Relaxed crystal structures

YO(NO3) (Pmmn), relaxed in r2SCAN+D4:
{"group": "Pmmn", "origin": 2, "cell": {"a": 4.569, "b": 3.581, "c": 8.447}, "sites": [["Y", "2a", 0.25, 0.25, 0.1202], ["O", "2b", 0.25, 0.75, -0.0294], ["N", "2a", 0.25, 0.25, 0.6444], ["O", "2a", 0.25, 0.25, 0.5016], ["O", "4f", 0.4867, 0.25, 0.7227]]}

Pt3O6(NO2)(NO3) (P312), relaxed in r2SCAN+D4:
{"group": "P312", "cell": {"a": 5.379, "c": 8.733}, "sites": [["Pt", "1a", 0, 0, 0], ["Pt", "1c", "1/3", "2/3", 0], ["Pt", "1e", "2/3", "1/3", 0], ["O", "6l", 0.3333, 0, 0.1083], ["N", "1b", 0, 0, 0.5], ["N", "1d", "1/3", "2/3", 0.5], ["O", "2h", "1/3", "2/3", 0.3725], ["O", "3k", 0.8653, 0.1347, 0.5]]}

AsNTeO7 (C2), relaxed in r2SCAN+D4:
{"group": "C2", "cell": {"a": 5.032, "b": 8.639, "c": 6.031, "beta": 88.59}, "sites": [["As", "2a", 0, 0.3333, 0], ["Te", "2a", 0, 0.665, 0], ["O", "4c", 0.3757, 0.9919, 0.1761], ["O", "4c", 0.8155, 0.1913, 0.1748], ["O", "4c", 0.7932, 0.8105, 0.1758], ["N", "2b", 0, 0.1204, 0.5], ["O", "2b", 0, 0.9957, 0.5]]}

SbNTeO7 (C2), relaxed in r2SCAN+D4:
{"group": "C2", "cell": {"a": 5.246, "b": 9.08, "c": 5.959, "beta": 89.35}, "sites": [["Sb", "2a", 0, 0.3333, 0], ["Te", "2a", 0, 0.6641, 0], ["O", "4c", 0.3801, 0.0028, 0.1846], ["O", "4c", 0.8024, 0.1868, 0.1836], ["O", "4c", 0.8119, 0.8038, 0.1829], ["N", "2b", 0, 0.1053, 0.5], ["O", "2b", 0, -0.0133, 0.5]]}

NbWNO7 (Imm2), relaxed in r2SCAN+D4:
{"group": "Imm2", "cell": {"a": 5.508, "b": 5.488, "c": 8.044}, "sites": [["W", "2a", 0, 0, 0.018], ["Nb", "2a", 0, 0, 0.522], ["O", "2a", 0, 0, 0.2359], ["O", "2a", 0, 0, 0.7434], ["O", "8e", 0.2432, 0.2459, -0.0111], ["N", "2b", 0, 0.5, 0.3573], ["O", "2b", 0, 0.5, 0.2213]]}

WO3N (I4mm), relaxed in r2SCAN+D4:
{"group": "I4mm", "cell": {"a": 5.215, "c": 14.657}, "sites": [["W", "4b", 0, 0.5, 0], ["O", "4b", 0, 0.5, 0.1148], ["O", "8c", 0.2498, 0.2498, 0.4688], ["N", "2a", 0, 0, 0.707], ["N", "2a", 0, 0, 0.7816]]}

N4O9 (Amm2), relaxed in r2SCAN+D4:
{"group": "Amm2", "cell": {"a": 8.235, "b": 5.706, "c": 8.529}, "sites": [["N", "2a", 0, 0, 0], ["O", "4c", 0.135, 0, 0.0226], ["N", "2a", 0, 0, 0.3907], ["O", "2a", 0, 0, 0.5353], ["O", "4d", 0, 0.1893, 0.3138], ["N", "4e", 0.5, 0.1584, 0.7606], ["O", "8f", 0.3668, 0.2381, 0.7604]]}

MoNO3(AsO4) (C2), relaxed in r2SCAN+D4:
{"group": "C2", "cell": {"a": 6.59, "b": 7.3, "c": 6.817, "beta": 119.22}, "sites": [["Mo", "2a", 0, 0, 0], ["As", "2a", 0, 0.5949, 0], ["O", "4c", 0.1282, 0.1396, 0.2282], ["O", "4c", 0.1, 0.7466, 0.2146], ["O", "4c", 0.2908, 0.9533, -0.0148], ["N", "2b", 0, 0.7728, 0.5], ["O", "2b", 0, 0.9213, 0.5]]}

AsNTeO7 (P3), relaxed in r2SCAN+D4:
{"group": "P3", "cell": {"a": 5.048, "c": 6.131}, "sites": [["As", "1b", "1/3", "2/3", 0], ["Te", "1c", "2/3", "1/3", -0.0014], ["O", "3d", 0.3892, 0.9879, 0.179], ["O", "3d", 0.6128, 0.9857, 0.8311], ["N", "1a", 0, 0, 0.3555], ["O", "1a", 0, 0, 0.5323]]}

NbNTeO7 (C2), relaxed in r2SCAN+D4:
{"group": "C2", "cell": {"a": 5.275, "b": 9.261, "c": 5.869, "beta": 89.71}, "sites": [["Nb", "2a", 0, 0.3333, 0], ["Te", "2a", 0, 0.6613, 0], ["O", "4c", 0.3867, 0.0012, 0.184], ["O", "4c", 0.797, 0.1896, 0.187], ["O", "4c", 0.8068, 0.7951, 0.184], ["N", "2b", 0, 0.1075, 0.5], ["O", "2b", 0, -0.009, 0.5]]}

NbWNO7 (Imm2), relaxed in r2SCAN:
{"group": "Imm2", "cell": {"a": 5.514, "b": 5.494, "c": 8.082}, "sites": [["W", "2a", 0, 0, 0.018], ["Nb", "2a", 0, 0, 0.5221], ["O", "2a", 0, 0, 0.2347], ["O", "2a", 0, 0, 0.7423], ["O", "8e", 0.2432, 0.2457, 0.9886], ["N", "2b", 0, 0.5, 0.3573], ["O", "2b", 0, 0.5, 0.222]]}

SbNTeO7 (C2), relaxed in r2SCAN:
{"group": "C2", "cell": {"a": 5.25, "b": 9.106, "c": 6.049, "beta": 89.87}, "sites": [["Sb", "2a", 0, 0.3333, 0], ["Te", "2a", 0, 0.6638, 0], ["O", "4c", 0.3819, 0.0027, 0.1818], ["O", "4c", 0.8043, 0.187, 0.1813], ["O", "4c", 0.8136, 0.8032, 0.1803], ["N", "2b", 0, 0.1082, 0.5], ["O", "2b", 0, 0.9899, 0.5]]}

SbNTeO7 (P1), relaxed in r2SCAN+D4:
{"group": "P1", "cell": {"a": 5.244, "b": 5.26, "c": 5.858, "alpha": 90.9, "beta": 89.1, "gamma": 120.2}, "sites": [["Sb", "1a", 0.6667, 0.3333, 0], ["Te", "1a", 0.3344, 0.6674, -0.0002], ["O", "1a", 0.3742, 0.3879, 0.1892], ["O", "1a", 0.6153, 0.6186, 0.8157], ["O", "1a", 0.6137, 0.9956, 0.1891], ["O", "1a", 0.0109, 0.3815, 0.8139], ["O", "1a", 0.0069, 0.6257, 0.184], ["O", "1a", 0.3831, 0.9896, 0.8143], ["N", "1a", 0.9977, 0.1383, 0.459], ["O", "1a", 0.0038, 0.9458, 0.5117]]}
